Relaxed surfaces of HfCo (Pm-3m)

Miller indices refer to the conventional cell with roughly a = 3.2 Å. A slab's termination, or an adsorbate's site, needn't be the most stable one. Unless it was free, the lattice is the bulk crystal's, which may come from another functional.

A (110) slab (4 Co and 4 Hf atoms, net moment 1.2 μB), relaxed in RPBE:
8
Lattice="3.1981 0 0 0 4.5228 0 0 0 21.7842" pbc="T T F"
Hf 0 0 7.489
Co 1.599 2.261 7.766
Co 1.599 0 9.681
Hf 0 2.261 9.754
Hf 0 0 12.03
Co 1.599 2.261 12.104
Co 1.599 0 14.019
Hf 0 2.261 14.296

A (110) slab with C added as an adsorbate (1 C, 16 Co and 16 Hf atoms, net moment 5.3 μB), relaxed in RPBE with the first 16 atoms held:
33
Lattice="6.3962 4.5228 0 -6.3962 4.5228 0 0 0 21.7842" pbc="T T F"
Hf 0 0 6.238
Hf -3.198 4.523 6.238
Hf 0 4.523 6.238
Hf 3.198 4.523 6.238
Co -1.599 2.261 6.515
Co 1.599 2.261 6.515
Co -1.599 6.784 6.515
Co 1.599 6.784 6.515
Co -4.797 4.523 8.431
Co -1.599 4.523 8.431
Co 1.599 4.523 8.431
Co 4.797 4.523 8.431
Hf -3.198 2.261 8.504
Hf 0 2.261 8.504
Hf 3.198 2.261 8.504
Hf 0 6.784 8.504
Hf -3.232 4.524 10.741
Hf 3.232 4.524 10.741
Hf 0 0.001 10.782
Hf 0 4.524 10.821
Co -1.596 2.283 10.872
Co 1.596 2.283 10.872
Co -1.597 6.766 10.872
Co 1.597 6.766 10.872
Co -4.766 4.525 12.774
Co -1.768 4.527 12.815
Co 1.768 4.527 12.815
Co 4.766 4.525 12.774
Hf 0 2.186 13.099
Hf -3.198 2.264 13.066
Hf 3.198 2.264 13.066
Hf 0 6.862 13.1
C 0 4.524 13.25

A (110) slab with O added as an adsorbate (16 Co, 16 Hf and 1 O atoms, net moment 4.6 μB), relaxed in RPBE with the first 16 atoms held:
33
Lattice="6.3962 4.5228 0 -6.3962 4.5228 0 0 0 21.7842" pbc="T T F"
Hf 0 0 6.238
Hf -3.198 4.523 6.238
Hf 0 4.523 6.238
Hf 3.198 4.523 6.238
Co -1.599 2.261 6.515
Co 1.599 2.261 6.515
Co -1.599 6.784 6.515
Co 1.599 6.784 6.515
Co -4.797 4.523 8.431
Co -1.599 4.523 8.431
Co 1.599 4.523 8.431
Co 4.797 4.523 8.431
Hf -3.198 2.261 8.504
Hf 0 2.261 8.504
Hf 3.198 2.261 8.504
Hf 0 6.784 8.504
Co -1.585 2.264 10.813
Hf -3.195 4.523 10.768
Hf -0.003 4.53 10.785
Hf 3.201 4.53 10.785
Hf 6.393 4.523 10.768
Co -1.613 6.786 10.813
Co 1.599 6.796 10.805
Co 1.599 2.303 10.858
Co -1.619 4.54 12.745
Co 4.817 4.54 12.745
Co -4.797 4.606 12.711
Co 1.599 4.344 12.829
Hf -0.011 2.248 13.033
Hf -3.187 6.77 13.033
Hf 0.023 6.76 13.09
Hf 3.175 6.76 13.09
O 1.599 5.931 14.079
